Relaxed crystal structures

TiV7 (R-3m), relaxed in r2SCAN:
{"group": "R-3m", "cell": {"a": 8.591, "c": 10.581}, "sites": [["Ti", "6c", 0, 0, 0.1286], ["V", "6c", 0, 0, 0.3793], ["V", "18h", 0.1634, 0.8366, 0.4565], ["V", "18h", 0.1638, 0.8362, 0.7071]]}

V2In (I4/mmm), relaxed in r2SCAN:
{"group": "I4/mmm", "cell": {"a": 3.242, "c": 9.335}, "sites": [["V", "4e", 0, 0, 0.3129], ["In", "2a", 0, 0, 0]]}

V2In (P4/nmm), relaxed in r2SCAN:
{"group": "P4/nmm", "origin": 2, "cell": {"a": 3.178, "c": 10.007}, "sites": [["V", "2c", 0.25, 0.25, 0.0712], ["V", "2c", 0.25, 0.25, 0.8013], ["In", "2c", 0.25, 0.25, 0.3775]]}

V5Ru (Cmmm), relaxed in r2SCAN:
{"group": "Cmmm", "cell": {"a": 4.222, "b": 8.942, "c": 4.179}, "sites": [["V", "2a", 0, 0, 0], ["V", "4i", 0, 0.3317, 0], ["V", "4j", 0, 0.1639, 0.5], ["Ru", "2c", 0.5, 0, 0.5]]}

V2Ru (I4/mmm), relaxed in r2SCAN:
{"group": "I4/mmm", "cell": {"a": 2.961, "c": 9.026}, "sites": [["V", "4e", 0, 0, 0.3311], ["Ru", "2a", 0, 0, 0]]}

V3Ge (Pm-3n), relaxed in PBEsol:
{"group": "Pm-3n", "cell": {"a": 4.704}, "sites": [["V", "6c", 0.25, 0, 0.5], ["Ge", "2a", 0, 0, 0]]}
